Relaxed structures from a DFT study of Ga on Ge's site at the 30° Shockley partial in Ge (Fd-3m)

They can include metastable forms and reference structures, such as a clean host or a free molecule. Learned potentials proposed many of the starting structures, and made any amorphous part.

The defect in the dipole's cell (GaGe575, charge +1), relaxed in r2SCAN:
576
Lattice="21.4749 -19.7064 0.976 20.3655 19.7064 -0.8394 0 0 16.0607" pbc="T T T"
Ge 12.511 9.426 -0.34
Ge 28.772 10.253 -0.281
Ge 17.221 6.147 -0.167
Ge 26.496 6.961 -0.189
Ge 19.521 9.421 -0.156
Ge 26.471 9.413 -0.202
Ge 14.85 10.238 -0.221
Ge 21.842 10.235 -0.152
Ge 14.873 12.709 -0.197
Ge 24.165 13.515 -0.151
Ge 21.943 2.862 -0.054
Ge 17.277 3.686 -0.095
Ge 24.247 3.685 -0.079
Ge 24.188 6.141 -0.139
Ge 19.543 6.959 -0.139
Ge 21.849 12.697 -0.122
Ge 17.211 13.525 -0.134
Ge 17.271 15.99 -0.05
Ge 24.204 15.974 -0.081
Ge 19.612 16.812 -0.031
Ge 19.746 -0.414 0.088
Ge 15.197 0.405 0.073
Ge 22.046 0.405 0.066
Ge 12.932 -0.428 0.153
Ge 12.969 -2.9 0.287
Ge 26.896 -2.864 0.271
Ge 29.325 -6.956 0.426
Ge 10.747 -6.302 0.46
Ge 31.652 -6.099 0.525
Ge 10.739 -3.894 0.456
Ge 31.678 -3.612 0.466
Ge 8.409 -7.021 0.58
Ge 6.14 -2.892 0.696
Ge 34.024 -2.805 0.84
Ge 6.205 -0.406 0.871
Ge 3.948 0.432 0.973
Ge 41.288 -0.421 1.108
Ge 38.997 0.412 1.176
Ge 4.233 2.89 1.204
Ga 34.247 -0.396 1.338
Ge 6.601 3.692 1.28
Ge 6.648 6.159 1.369
Ge 34.566 3.746 1.505
Ge 34.587 6.188 1.549
Ge 8.996 6.943 1.58
Ge 11.345 10.273 1.639
Ge 32.256 2.969 1.739
Ge 13.709 6.139 1.743
Ge 29.962 7.009 1.678
Ge 29.944 9.448 1.696
Ge 9.598 -0.651 1.79
Ge 11.432 2.813 1.751
Ge 13.753 3.672 1.83
Ge 27.669 6.153 1.806
Ge 16.038 6.959 1.824
Ge 16.025 9.425 1.801
Ge 18.353 10.24 1.847
Ge 25.313 10.228 1.815
Ge 25.311 12.68 1.838
Ge 18.457 2.864 1.937
Ge 25.421 2.866 1.928
Ge 20.77 3.681 1.942
Ge 27.717 3.697 1.865
Ge 20.711 6.14 1.879
Ge 23.025 6.955 1.869
Ge 23 9.412 1.853
Ge 18.369 12.705 1.877
Ge 20.695 13.521 1.893
Ge 23.072 16.809 1.949
Ge 30.086 -0.378 2.04
Ge 25.557 0.409 2.023
Ge 20.749 15.982 1.971
Ge 16.285 -0.418 2.134
Ge 23.255 -0.415 2.062
Ge 11.747 0.386 2.133
Ge 18.586 0.407 2.093
Ge 18.763 -16.819 2.201
Ge 21.083 -15.987 2.175
Ge 21.071 -3.688 2.212
Ge 16.422 -2.876 2.228
Ge 23.384 -2.871 2.216
Ge 21.142 -13.526 2.256
Ge 16.525 -12.693 2.315
Ge 23.466 -12.707 2.268
Ge 16.528 -10.24 2.34
Ge 23.484 -10.244 2.302
Ge 18.839 -9.421 2.299
Ge 25.812 -9.43 2.347
Ge 18.816 -6.964 2.284
Ge 25.801 -6.966 2.326
Ge 14.173 -6.166 2.35
Ge 21.129 -6.147 2.273
Ge 14.127 -3.71 2.293
Ge 28.092 -3.679 2.321
Ge 28.129 -6.145 2.405
Ge 9.581 -3.008 2.43
Ge 30.408 -2.812 2.388
Ge 32.253 0.607 2.368
Ge 30.492 -10.277 2.51
Ge 11.898 -9.463 2.46
Ge 11.882 -7.023 2.48
Ge 32.841 -6.948 2.566
Ge 7.254 -6.216 2.607
Ge 7.275 -3.777 2.65
Ge 35.188 -6.156 2.776
Ge 35.218 -3.687 2.833
Ge 7.578 0.38 2.797
Ge 37.589 -2.884 2.936
Ge 2.833 -0.423 2.972
Ge 0.547 0.418 3.036
Ge 37.876 -0.425 3.184
Ge 35.614 0.406 3.251
Ge 7.8 2.827 3.269
Ge 35.708 2.875 3.471
Ge 10.175 6.084 3.623
Ge 33.433 7.007 3.573
Ge 10.171 3.587 3.684
Ge 31.107 3.885 3.701
Ge 31.094 6.291 3.701
Ge 12.509 6.94 3.723
Ge 12.512 9.425 3.675
Ge 28.789 10.237 3.734
Ge 17.215 6.141 3.849
Ge 26.507 6.966 3.822
Ge 26.478 9.419 3.812
Ge 14.849 10.241 3.796
Ge 14.868 12.715 3.821
Ge 14.947 2.856 3.882
Ge 28.876 2.888 3.872
Ge 17.27 3.679 3.922
Ge 24.255 3.682 3.933
Ge 24.199 6.141 3.874
Ge 19.538 6.957 3.877
Ge 19.521 9.42 3.857
Ge 21.842 10.236 3.861
Ge 21.856 12.698 3.889
Ge 17.206 13.523 3.887
Ge 24.175 13.516 3.862
Ge 24.225 15.977 3.928
Ge 28.895 0.416 4.014
Ge 21.95 2.864 3.96
Ge 17.259 15.989 3.97
Ge 19.599 16.81 3.991
Ge 19.794 -0.412 4.09
Ge 26.633 -0.414 4.09
Ge 15.073 0.402 4.122
Ge 22.094 0.407 4.068
Ge 22.221 -16.815 4.177
Ge 17.634 -15.977 4.231
Ge 24.559 -15.985 4.195
Ge 17.595 -3.694 4.235
Ge 24.563 -3.693 4.248
Ge 19.899 -2.87 4.208
Ge 12.765 -0.454 4.231
Ge 17.678 -13.521 4.304
Ge 24.623 -13.522 4.279
Ge 19.99 -12.7 4.272
Ge 26.961 -12.711 4.342
Ge 19.999 -10.24 4.304
Ge 22.317 -9.424 4.305
Ge 15.347 -6.972 4.346
Ge 22.296 -6.964 4.291
Ge 17.653 -6.151 4.293
Ge 24.617 -6.152 4.317
Ge 12.97 -2.902 4.309
Ge 26.878 -2.863 4.287
Ge 13.07 -10.267 4.437
Ge 26.988 -10.24 4.368
Ge 15.369 -9.424 4.356
Ge 29.337 -6.944 4.439
Ge 29.327 -9.428 4.488
Ge 10.7 -6.173 4.484
Ge 31.674 -6.086 4.533
Ge 10.681 -3.71 4.488
Ge 31.688 -3.59 4.466
Ge 8.405 -7.021 4.598
Ge 6.184 -2.923 4.701
Ge 6.403 -0.456 4.817
Ge 34.079 -2.841 4.855
Ge 4.101 0.411 4.936
Ge 32.304 0.638 4.925
Ge 34.457 -0.407 5.249
Ge 41.233 -0.424 5.171
Ge 38.945 0.414 5.246
Ge 4.257 2.88 5.208
Ge 6.617 3.684 5.275
Ge 6.659 6.154 5.373
Ge 34.588 3.778 5.484
Ge 32.293 2.986 5.611
Ge 34.593 6.212 5.56
Ge 9.003 6.943 5.589
Ge 29.955 7.017 5.745
Ge 29.943 9.454 5.74
Ge 11.345 10.276 5.653
Ge 11.402 2.795 5.781
Ge 13.698 6.126 5.763
Ge 27.662 6.158 5.83
Ge 16.031 6.95 5.84
Ge 16.024 9.418 5.814
Ge 25.311 10.224 5.83
Ge 30.267 -0.362 5.937
Ge 18.462 2.864 5.949
Ge 13.735 3.654 5.851
Ge 27.709 3.703 5.873
Ge 20.713 6.141 5.891
Ge 23.027 6.955 5.879
Ge 22.999 9.411 5.865
Ge 18.353 10.233 5.861
Ge 18.375 12.698 5.889
Ge 25.306 12.675 5.859
Ge 20.702 13.518 5.904
Ge 25.415 2.869 5.953
Ge 20.774 3.682 5.954
Ge 20.76 15.979 5.978
Ge 23.085 16.81 5.954
Ge 16.324 -0.42 6.1
Ge 23.221 -0.416 6.114
Ge 18.615 0.408 6.075
Ge 25.51 0.412 6.092
Ge 18.756 -16.818 6.226
Ge 21.078 -15.984 6.198
Ge 21.067 -3.689 6.23
Ge 16.427 -2.877 6.234
Ge 23.379 -2.872 6.235
Ge 21.138 -13.523 6.274
Ge 16.533 -12.685 6.323
Ge 23.463 -12.7 6.286
Ge 23.485 -10.237 6.317
Ge 18.841 -9.419 6.316
Ge 18.814 -6.962 6.305
Ge 25.809 -6.956 6.34
Ge 21.126 -6.147 6.292
Ge 14.134 -3.713 6.313
Ge 28.106 -3.659 6.33
Ge 11.575 0.36 6.255
Ge 16.53 -10.234 6.355
Ge 11.898 -9.465 6.448
Ge 25.815 -9.423 6.364
Ge 11.886 -7.027 6.443
Ge 14.179 -6.169 6.357
Ge 28.141 -6.131 6.416
Ge 30.439 -2.8 6.396
Ge 30.495 -10.277 6.524
Ge 32.836 -6.943 6.586
Ge 7.246 -6.222 6.628
Ge 9.548 -2.997 6.579
Ge 7.253 -3.784 6.699
Ge 35.181 -6.154 6.798
Ge 35.218 -3.681 6.888
Ge 2.907 -0.422 6.93
Ge 7.394 0.418 6.92
Ge 37.58 -2.882 6.964
Ge 0.62 0.42 7.007
Ge 37.738 -0.412 7.237
Ge 9.53 -0.645 7.252
Ge 7.765 2.85 7.303
Ge 35.43 0.446 7.357
Ge 35.655 2.912 7.483
Ge 10.166 6.089 7.642
Ge 33.434 7.012 7.589
Ge 10.153 3.595 7.706
Ge 31.162 3.701 7.698
Ge 31.14 6.163 7.705
Ge 12.504 6.941 7.739
Ge 12.512 9.426 7.689
Ge 26.495 6.962 7.841
Ge 26.471 9.413 7.829
Ge 14.851 10.237 7.808
Ge 28.771 10.254 7.751
Ge 14.876 12.709 7.831
Ge 14.962 2.855 7.894
Ge 28.872 2.893 7.878
Ge 17.278 3.685 7.935
Ge 17.222 6.145 7.862
Ge 24.188 6.142 7.892
Ge 19.543 6.959 7.891
Ge 19.522 9.42 7.874
Ge 21.842 10.235 7.877
Ge 21.85 12.696 7.908
Ge 17.216 13.519 7.895
Ge 24.166 13.515 7.879
Ge 24.205 15.973 7.949
Ge 29.075 0.445 7.958
Ge 21.942 2.863 7.977
Ge 24.247 3.686 7.952
Ge 17.278 15.983 7.978
Ge 19.617 16.81 7.999
Ge 19.744 -0.414 8.12
Ge 26.766 -0.409 8.066
Ge 15.198 0.405 8.104
Ge 22.043 0.405 8.099
Ge 22.239 -16.815 8.185
Ge 24.574 -15.986 8.199
Ge 19.89 -2.871 8.225
Ge 12.932 -0.428 8.183
Ge 17.613 -15.986 8.251
Ge 17.664 -13.525 8.321
Ge 24.63 -13.524 8.287
Ge 19.982 -12.705 8.289
Ge 19.998 -10.243 8.32
Ge 22.318 -9.424 8.322
Ge 22.302 -6.962 8.305
Ge 17.641 -6.149 8.31
Ge 24.625 -6.147 8.331
Ge 17.586 -3.691 8.253
Ge 24.571 -3.685 8.261
Ge 12.969 -2.9 8.317
Ge 26.894 -2.862 8.3
Ge 26.969 -12.718 8.352
Ge 26.99 -10.246 8.381
Ge 15.363 -9.429 8.373
Ge 15.335 -6.977 8.364
Ge 13.052 -10.247 8.454
Ge 29.327 -9.429 8.502
Ge 29.331 -6.945 8.456
Ge 10.747 -6.302 8.49
Ge 10.739 -3.895 8.487
Ge 31.667 -3.591 8.493
Ge 8.408 -7.02 8.612
Ge 31.665 -6.088 8.555
Ge 6.141 -2.892 8.726
Ge 34.04 -2.833 8.9
Ge 6.208 -0.407 8.901
Ge 3.952 0.433 9.003
Ge 41.298 -0.424 9.136
Ge 39.012 0.415 9.2
Ge 4.235 2.89 9.235
Ge 6.603 3.692 9.309
Ge 34.263 -0.386 9.376
Ge 6.649 6.16 9.4
Ge 34.567 3.765 9.535
Ge 34.586 6.205 9.579
Ge 8.998 6.944 9.609
Ge 29.961 7.01 9.709
Ge 29.943 9.45 9.728
Ge 11.346 10.272 9.668
Ge 9.599 -0.651 9.82
Ge 11.432 2.812 9.781
Ge 32.261 2.996 9.757
Ge 13.709 6.138 9.773
Ge 27.668 6.154 9.837
Ge 16.026 9.422 9.829
Ge 25.312 10.228 9.846
Ge 13.753 3.672 9.86
Ge 27.717 3.699 9.896
Ge 20.71 6.14 9.91
Ge 16.038 6.957 9.852
Ge 23.024 6.956 9.9
Ge 23 9.413 9.883
Ge 18.354 10.238 9.877
Ge 18.371 12.703 9.909
Ge 25.311 12.68 9.869
Ge 20.697 13.519 9.923
Ge 18.456 2.864 9.968
Ge 25.421 2.868 9.959
Ge 20.77 3.681 9.973
Ge 20.751 15.98 10.003
Ge 23.073 16.809 9.979
Ge 23.255 -0.415 10.095
Ge 30.095 -0.394 10.055
Ge 18.584 0.408 10.124
Ge 25.557 0.41 10.055
Ge 18.767 -16.818 10.231
Ge 21.087 -15.986 10.205
Ge 21.07 -3.687 10.242
Ge 23.384 -2.871 10.247
Ge 16.284 -0.418 10.166
Ge 11.747 0.386 10.164
Ge 21.142 -13.526 10.286
Ge 16.528 -12.69 10.344
Ge 23.467 -12.706 10.298
Ge 23.485 -10.243 10.332
Ge 18.839 -9.42 10.329
Ge 18.816 -6.963 10.315
Ge 21.129 -6.146 10.303
Ge 14.127 -3.71 10.323
Ge 16.421 -2.876 10.258
Ge 16.528 -10.238 10.37
Ge 25.813 -9.429 10.377
Ge 25.802 -6.965 10.356
Ge 14.173 -6.165 10.38
Ge 28.131 -6.144 10.436
Ge 28.088 -3.678 10.352
Ge 30.41 -2.821 10.431
Ge 32.246 0.639 10.399
Ge 30.493 -10.276 10.54
Ge 11.897 -9.46 10.491
Ge 11.881 -7.021 10.511
Ge 9.581 -3.008 10.46
Ge 32.842 -6.948 10.599
Ge 7.253 -6.216 10.638
Ge 7.275 -3.776 10.681
Ge 35.191 -6.164 10.804
Ge 7.579 0.379 10.829
Ge 35.236 -3.696 10.894
Ge 37.605 -2.895 10.969
Ge 2.837 -0.424 11
Ge 0.553 0.418 11.064
Ge 37.896 -0.436 11.2
Ge 35.634 0.393 11.299
Ge 7.8 2.827 11.3
Ge 35.7 2.879 11.49
Ge 33.433 7.009 11.606
Ge 10.171 3.587 11.714
Ge 31.108 3.879 11.736
Ge 10.174 6.083 11.653
Ge 31.096 6.287 11.729
Ge 12.512 9.424 11.706
Ge 12.509 6.939 11.753
Ge 26.477 9.42 11.843
Ge 14.85 10.236 11.823
Ge 28.789 10.237 11.765
Ge 14.947 2.856 11.913
Ge 28.875 2.888 11.903
Ge 17.214 6.142 11.88
Ge 24.199 6.141 11.905
Ge 19.537 6.957 11.908
Ge 26.507 6.967 11.853
Ge 19.52 9.42 11.889
Ge 21.841 10.236 11.892
Ge 14.87 12.707 11.851
Ge 21.856 12.698 11.921
Ge 17.207 13.52 11.918
Ge 24.175 13.516 11.893
Ge 28.917 0.416 12.042
Ge 21.95 2.864 11.99
Ge 17.27 3.68 11.953
Ge 24.256 3.683 11.964
Ge 17.261 15.984 12.011
Ge 24.225 15.977 11.959
Ge 19.6 16.809 12.022
Ge 19.794 -0.412 12.12
Ge 26.648 -0.413 12.116
Ge 22.094 0.407 12.098
Ge 22.223 -16.816 12.207
Ge 24.56 -15.984 12.225
Ge 19.899 -2.87 12.239
Ge 15.072 0.402 12.153
Ge 17.635 -15.985 12.262
Ge 17.674 -13.525 12.334
Ge 24.623 -13.522 12.31
Ge 19.988 -12.703 12.302
Ge 19.997 -10.242 12.334
Ge 22.316 -9.425 12.335
Ge 22.296 -6.965 12.32
Ge 17.653 -6.15 12.323
Ge 24.618 -6.152 12.348
Ge 17.595 -3.694 12.266
Ge 24.564 -3.692 12.278
Ge 12.97 -2.902 12.34
Ge 26.88 -2.863 12.32
Ge 12.764 -0.454 12.262
Ge 26.961 -12.711 12.372
Ge 26.988 -10.241 12.399
Ge 15.369 -9.424 12.387
Ge 15.347 -6.972 12.376
Ge 13.069 -10.265 12.468
Ge 29.327 -9.429 12.519
Ge 29.337 -6.945 12.47
Ge 10.7 -6.173 12.515
Ge 10.681 -3.709 12.519
Ge 31.692 -3.597 12.505
Ge 8.405 -7.021 12.629
Ge 31.675 -6.092 12.567
Ge 6.184 -2.922 12.732
Ge 6.402 -0.456 12.849
Ge 34.083 -2.853 12.903
Ge 4.099 0.41 12.968
Ge 32.329 0.626 12.969
Ge 41.233 -0.425 13.193
Ge 4.256 2.879 13.238
Ge 34.48 -0.422 13.291
Ge 38.948 0.412 13.275
Ge 6.616 3.683 13.305
Ge 6.657 6.153 13.404
Ge 34.593 3.771 13.521
Ge 32.297 2.98 13.645
Ge 34.594 6.208 13.589
Ge 9.002 6.941 13.619
Ge 11.343 10.272 13.684
Ge 11.401 2.796 13.812
Ge 13.697 6.127 13.794
Ge 29.958 7.013 13.776
Ge 16.022 9.419 13.845
Ge 29.944 9.451 13.769
Ge 13.735 3.654 13.881
Ge 27.711 3.702 13.906
Ge 20.713 6.141 13.921
Ge 27.663 6.157 13.859
Ge 16.03 6.951 13.871
Ge 23.027 6.955 13.91
Ge 22.999 9.412 13.897
Ge 18.353 10.234 13.892
Ge 25.311 10.224 13.861
Ge 18.373 12.699 13.922
Ge 25.306 12.676 13.89
Ge 20.7 13.518 13.935
Ge 30.278 -0.373 13.971
Ge 18.461 2.865 13.979
Ge 25.416 2.868 13.983
Ge 20.773 3.682 13.985
Ge 20.758 15.98 14.011
Ge 23.083 16.81 13.985
Ge 16.323 -0.419 14.13
Ge 23.226 -0.416 14.141
Ge 18.614 0.409 14.105
Ge 25.518 0.411 14.118
Ge 21.078 -15.984 14.227
Ge 18.756 -16.818 14.258
Ge 21.137 -13.523 14.305
Ge 23.462 -12.701 14.316
Ge 23.485 -10.238 14.347
Ge 18.841 -9.419 14.347
Ge 18.814 -6.963 14.335
Ge 21.127 -6.147 14.322
Ge 14.133 -3.713 14.344
Ge 21.068 -3.688 14.26
Ge 16.426 -2.877 14.264
Ge 23.379 -2.872 14.265
Ge 11.573 0.36 14.286
Ge 16.534 -12.687 14.355
Ge 16.53 -10.235 14.385
Ge 25.815 -9.424 14.394
Ge 25.809 -6.957 14.37
Ge 14.179 -6.169 14.388
Ge 28.14 -6.134 14.447
Ge 28.108 -3.662 14.362
Ge 30.444 -2.812 14.438
Ge 11.899 -9.466 14.48
Ge 11.886 -7.027 14.474
Ge 30.493 -10.28 14.554
Ge 32.834 -6.95 14.621
Ge 9.548 -2.997 14.61
Ge 7.246 -6.221 14.659
Ge 7.252 -3.784 14.73
Ge 35.182 -6.167 14.823
Ge 35.212 -3.705 14.937
Ge 37.569 -2.88 14.995
Ge 2.9 -0.421 14.96
Ge 0.612 0.418 15.037
Ge 7.392 0.418 14.951
Ge 9.528 -0.645 15.283
Ge 37.732 -0.405 15.255
Ge 7.764 2.85 15.334
Ge 35.429 0.431 15.414
Ge 35.667 2.896 15.51
Ge 33.438 7.005 15.622
Ge 10.152 3.595 15.737
Ge 31.169 3.692 15.741
Ge 10.165 6.088 15.673
Ge 31.144 6.156 15.735
Ge 12.503 6.941 15.77
Ge 14.961 2.855 15.925
Ge 28.875 2.891 15.909
Ge 29.08 0.443 15.994
Ge 26.77 -0.41 16.094
Ge 22.235 -16.816 16.215
Ge 24.571 -15.988 16.229
Ge 17.612 -15.981 16.281
Ge 24.628 -13.526 16.318
Ge 19.984 -12.702 16.32
Ge 22.303 -6.962 16.335
Ge 17.642 -6.15 16.34
Ge 17.586 -3.691 16.283
Ge 24.572 -3.685 16.291
Ge 19.89 -2.872 16.255
Ge 17.668 -13.522 16.353
Ge 26.966 -12.722 16.382
Ge 26.987 -10.251 16.412
Ge 20 -10.241 16.35
Ge 15.363 -9.431 16.403
Ge 22.319 -9.423 16.352
Ge 15.335 -6.978 16.394
Ge 24.626 -6.147 16.362
Ge 13.053 -10.252 16.484
Ge 29.321 -9.437 16.533
